Relaxed surfaces of Y2GaSi (P21/m)

Miller indices refer to the conventional cell with roughly a = 5.8 Å, b = 4.0 Å, c = 8.4 Å, beta = 107.7°. A slab's termination, or an adsorbate's site, needn't be the most stable one. Unless it was free, the lattice is the bulk crystal's, which may come from another functional.

A (10-1) slab (8 Ga, 8 Si and 16 Y atoms), relaxed in r2SCAN:
32
Lattice="3.9474 0 0 0 17.2197 0 0 0 23.7065" pbc="T T F"
Y 0.987 3.207 7.783
Y 0.987 7.555 7.788
Y 0.987 11.817 7.783
Y 0.987 16.165 7.788
Ga 2.961 5.384 8.289
Ga 2.961 13.994 8.289
Si 2.961 1.073 8.365
Si 2.961 9.683 8.365
Si 0.987 5.385 9.934
Si 0.987 13.995 9.934
Ga 0.987 1.076 9.972
Ga 0.987 9.686 9.972
Y 2.961 3.264 10.687
Y 2.961 7.5 10.714
Y 2.961 11.873 10.687
Y 2.961 16.11 10.714
Y 0.987 1.033 13.019
Y 0.987 5.406 12.993
Y 0.987 9.642 13.019
Y 0.987 14.016 12.993
Ga 2.961 3.22 13.735
Ga 2.961 11.83 13.735
Si 2.961 7.521 13.772
Si 2.961 16.131 13.772
Si 0.987 3.223 15.341
Si 0.987 11.833 15.341
Ga 0.987 7.522 15.417
Ga 0.987 16.132 15.417
Y 2.961 1.089 15.923
Y 2.961 5.351 15.919
Y 2.961 9.699 15.923
Y 2.961 13.961 15.919
